Relaxed surfaces of CrTi3Te6 (R-3)

Miller indices refer to the conventional cell with roughly a = 6.7 Å, c = 19.5 Å. A slab's termination, or an adsorbate's site, needn't be the most stable one. Unless it was free, the lattice is the bulk crystal's, which may come from another functional.

A (0001) slab (4 Cr, 24 Te and 12 Ti atoms, net moment 24 μB), relaxed in r2SCAN:
40
Lattice="6.7533 0 0 0 11.697 0 0 0 27.9682" pbc="T T F"
Cr 6.726 0.001 7.743
Te 2.328 0.005 8.983
Te 5.585 2.049 8.992
Te 2.246 3.927 8.99
Te 5.626 5.849 9
Te 2.242 7.762 8.983
Te 5.596 9.64 8.986
Ti 3.382 5.843 10.648
Ti 6.746 0.001 10.707
Ti 3.332 2.015 10.675
Ti 0.041 3.968 10.671
Ti 0.043 7.737 10.669
Ti 3.329 9.671 10.666
Te 4.483 0.014 12.298
Te 1.12 1.937 12.345
Te 4.494 3.907 12.341
Te 4.523 7.773 12.336
Te 1.087 9.738 12.341
Te 1.163 5.867 12.378
Cr 6.743 3.898 14.002
Cr 3.387 9.748 13.966
Te 2.257 0.013 15.623
Te 2.289 3.909 15.627
Te 5.607 5.873 15.632
Te 2.213 7.78 15.591
Te 5.636 9.739 15.627
Te 5.646 1.935 15.67
Ti 3.384 1.948 17.261
Ti 0.047 3.976 17.303
Ti 3.334 5.909 17.299
Ti 6.748 7.803 17.32
Ti 3.335 9.679 17.297
Ti 0.044 11.631 17.293
Te 1.049 1.944 18.986
Te 4.534 4.006 18.982
Te 1.134 5.885 18.985
Te 4.503 7.797 18.968
Te 1.131 9.72 18.979
Te 4.545 11.598 18.976
Cr 3.404 1.949 20.225

A (0001) slab (2 Cr, 12 Te and 6 Ti atoms, net moment 12.1 μB), relaxed in r2SCAN with the first 10 atoms held:
20
Lattice="6.7533 0 0 -3.3766 5.8485 0 0 0 26.3252" pbc="T T F"
Ti 0 0 10.661
Ti 3.377 1.949 10.667
Ti 0 3.899 10.674
Te 4.508 0.02 12.341
Te 1.14 1.934 12.341
Te 4.482 3.894 12.341
Cr 0 3.899 13.984
Te 2.237 0.015 15.627
Te 5.622 1.929 15.627
Te 2.271 3.904 15.627
Cr 0 0 7.682
Te 2.336 0.004 8.946
Te 5.582 2.021 8.946
Te 2.212 3.824 8.946
Ti 0 0 17.32
Ti 3.377 1.949 17.312
Ti 0 3.899 17.319
Te 4.502 0.003 18.955
Te 1.129 1.948 18.955
Te 4.499 3.897 18.955

A (2-1-16) slab (5 Cr, 30 Te and 15 Ti atoms, net moment 30 μB), relaxed in r2SCAN:
50
Lattice="10.2382 0 0 -4.4546 10.8156 0 0 0 25.0045" pbc="T T F"
Te 2.953 3.342 7.325
Te 0.13 10.606 7.338
Te 1.544 6.91 7.352
Te -0.504 1.894 7.533
Te -2.015 5.592 7.936
Te -3.369 9.057 7.88
Ti 2.036 0.844 8.03
Cr 7.204 0.854 8.006
Ti 0.507 4.442 8.041
Ti -0.819 8.061 8.077
Te 4.53 6.087 9.649
Te 6.025 2.571 9.742
Te 3.139 9.646 9.765
Cr 7.126 7.162 10.019
Ti 3.423 3.539 10.093
Ti 2.029 7.145 10.185
Ti 0.604 10.794 10.204
Te 2.4 0.924 10.624
Te 0.834 4.623 10.64
Te -0.531 8.232 10.69
Te 7.503 5.207 12.048
Te 9.013 1.601 12.099
Te 6.07 8.825 12.058
Ti 4.901 6.273 12.446
Cr 1.329 2.656 12.502
Ti 6.448 2.656 12.502
Ti 3.541 9.854 12.559
Te 3.884 3.71 12.906
Te 2.371 7.302 12.947
Te 5.394 0.105 12.956
Te -1.266 7.895 14.314
Te 1.824 0.689 14.364
Te 0.258 4.388 14.38
Ti 7.838 5.333 14.801
Ti 6.412 8.982 14.82
Ti 9.473 1.772 14.911
Cr 1.316 8.965 14.986
Te 5.303 6.481 15.24
Te 6.871 2.74 15.263
Te 3.911 10.041 15.355
Ti -0.977 8.066 16.927
Ti 2.152 0.87 16.964
Ti 0.622 4.468 16.975
Cr 5.692 4.458 16.999
Te 1.573 7.07 17.124
Te 0.219 10.535 17.069
Te 3.162 3.417 17.471
Te -0.295 1.97 17.68
Te -1.926 5.521 17.667
Te -3.34 9.217 17.652

A (2-1-13) slab (4 Cr, 24 Te and 12 Ti atoms, net moment 24 μB), relaxed in r2SCAN with the first 20 atoms held:
40
Lattice="7.695 0 0 2.9634 11.3154 0 0 0 25.4889" pbc="T T F"
Te 3.382 3.129 10.359
Te 4.382 6.934 10.367
Te 5.375 10.679 10.39
Ti 4.841 0.747 10.613
Ti 5.818 4.522 10.619
Ti 6.811 8.293 10.616
Te 8.246 5.906 10.841
Te 7.276 2.141 10.872
Te 9.239 9.651 10.865
Cr 2.963 5.27 12.12
Te 4.382 0.888 13.376
Te 5.375 4.633 13.399
Te 6.345 8.399 13.369
Ti 6.811 2.247 13.625
Ti 7.804 6.017 13.622
Ti 8.781 9.792 13.628
Te 1.544 3.605 13.874
Te 2.545 7.41 13.882
Te 3.515 11.176 13.851
Cr 5.927 10.539 15.13
Te 2.815 5.339 6.758
Te 1.699 1.489 7.083
Te 3.575 9.172 7.131
Te 5.268 0.657 7.733
Ti 3.893 3.134 7.795
Te 6.333 4.406 7.848
Ti 4.855 6.751 7.798
Te 7.266 8.113 7.767
Ti 5.852 10.447 7.821
Cr 0.041 0.018 8.944
Cr 4.945 4.688 16.151
Ti 3.078 11.286 16.428
Ti 1.1 3.743 16.463
Te 7.314 6.13 16.463
Ti 2.064 7.527 16.456
Te 8.344 9.896 16.521
Te 6.396 2.361 16.555
Te 2.379 1.331 17.08
Te 4.351 8.985 17.082
Te 2.941 5.28 17.837

A (11-20) slab (4 Cr, 24 Te and 12 Ti atoms, net moment 24 μB), relaxed in r2SCAN:
40
Lattice="7.695 0 0 1.7683 10.0843 0 0 0 27.1097" pbc="T T F"
Te 6.481 6.08 7.097
Te 0.661 2.546 7.294
Te 4.258 9.395 7.272
Cr 0.091 0.062 8.51
Ti 8.364 4.988 8.689
Ti 6.395 8.238 8.651
Ti 2.732 1.585 8.791
Te 5.282 0.783 9.467
Te 3.253 4.215 9.496
Te 8.996 7.577 9.493
Te 7.045 4.098 10.779
Te 5.029 7.536 10.785
Te 1.369 0.789 10.916
Ti 7.572 6.714 11.817
Ti 1.849 3.371 11.903
Cr 4.662 5.015 11.874
Ti 5.643 10.065 11.907
Te 4.321 2.5 12.973
Te 2.283 5.927 12.976
Te 8.054 9.233 12.981
Te 8.105 2.543 14.137
Te 6.141 5.893 14.129
Te 4.217 9.199 14.133
Cr 0.07 0.027 15.236
Ti 2.882 1.672 15.207
Ti 8.552 5.062 15.202
Ti 6.623 8.413 15.293
Te 3.362 4.253 16.194
Te 5.381 0.944 16.331
Te 1.471 7.59 16.324
Te 1.479 0.827 17.614
Te 7.144 4.259 17.643
Te 5.199 7.549 17.616
Ti 1.999 3.458 18.318
Ti 4.063 0.054 18.421
Ti 7.8 6.889 18.459
Cr 4.64 4.981 18.6
Te 4.071 2.497 19.816
Te 2.242 5.731 19.837
Te 7.714 9.047 20.013
